Relaxed structures: F-43m BeSe(110) on Fm-3m ZrO2(110)

1 cell of BeSe(110) on 1 of ZrO2(110), with [1-10] along [1-10]; the film is strained by −1.5% and −1.5% in the plane and +0.9% along its normal. The learned potential PET-MAD placed the film on the substrate, for up to three pairs of terminations. DFT then relaxed up to 6 Å on each side of the interface, with the rest of the substrate held and the rest of the film rigid, and the same atoms of each slab alone.

The interface (10 Be, 22 O, 10 Se and 11 Zr atoms), relaxed in r2SCAN+rVV10:
53
Lattice="3.5926 0 0 0 5.0807 0 0 0 50.4" pbc="T T F"
O 1.797 1.227 6.803
O 1.796 3.863 6.803
Zr 0.001 5.079 7.067
Zr 1.798 2.539 8.457
O 0.001 1.272 8.64
O 0.002 3.796 8.639
O 1.797 1.271 10.434
O 1.797 3.819 10.434
Zr 0 0 10.507
O 0 1.27 12.222
Zr 1.796 2.54 12.222
O 0 3.811 12.222
Zr 0 0 14.018
O 1.796 1.27 14.018
O 1.796 3.811 14.018
O 0 1.27 15.815
Zr 1.796 2.54 15.815
O 0 3.811 15.815
Zr 0 0 17.611
O 1.796 1.27 17.611
O 1.796 3.811 17.611
O 0 1.27 19.407
Zr 1.796 2.54 19.407
O 0 3.811 19.407
O 1.796 1.133 21.229
O 1.796 3.67 21.202
Zr 0 5.048 21.186
O 3.592 3.822 22.932
O 3.592 1.313 23.103
Zr 1.796 2.573 23.062
O 1.796 3.986 24.532
Zr 0 5.018 24.715
O 1.796 1.309 25.219
Be 1.796 2.085 26.605
Se 3.592 3.379 26.919
Se 1.794 0.845 28.601
Be 3.591 4.649 28.725
Be 1.794 2.085 30.465
Se 3.59 3.366 30.511
Se 1.794 0.835 32.319
Be 3.59 4.63 32.32
Be 1.793 2.09 34.158
Se 3.591 3.375 34.158
Se 1.794 0.835 35.996
Be 3.59 4.63 35.997
Be 1.793 2.09 37.836
Se 3.591 3.375 37.835
Be 3.591 4.638 39.647
Se 1.795 0.844 39.674
Se 3.592 3.373 41.485
Be 1.796 2.081 41.559
Be 3.59 5.005 42.902
Se 1.795 0.929 43.464

The strained slab of F-43m BeSe(110) alone (10 Be and 10 Se atoms), relaxed in r2SCAN+rVV10:
20
Lattice="3.5926 0 0 0 5.0807 0 0 0 30.24" pbc="T T F"
Se 3.589 3.389 6.725
Be 1.793 2.372 7.278
Be 3.589 4.55 8.627
Se 1.793 0.759 8.708
Be 1.793 2.025 10.548
Se 3.589 3.313 10.517
Se 1.793 0.761 12.362
Be 3.588 4.557 12.362
Be 1.792 2.016 14.201
Se 3.589 3.301 14.2
Se 1.793 0.761 16.039
Be 3.588 4.557 16.039
Be 1.792 2.016 17.878
Se 3.589 3.301 17.878
Se 1.794 0.77 19.716
Be 3.59 4.564 19.69
Se 3.591 3.3 21.527
Be 1.794 2.007 21.602
Be 3.589 4.931 22.945
Se 1.794 0.856 23.506
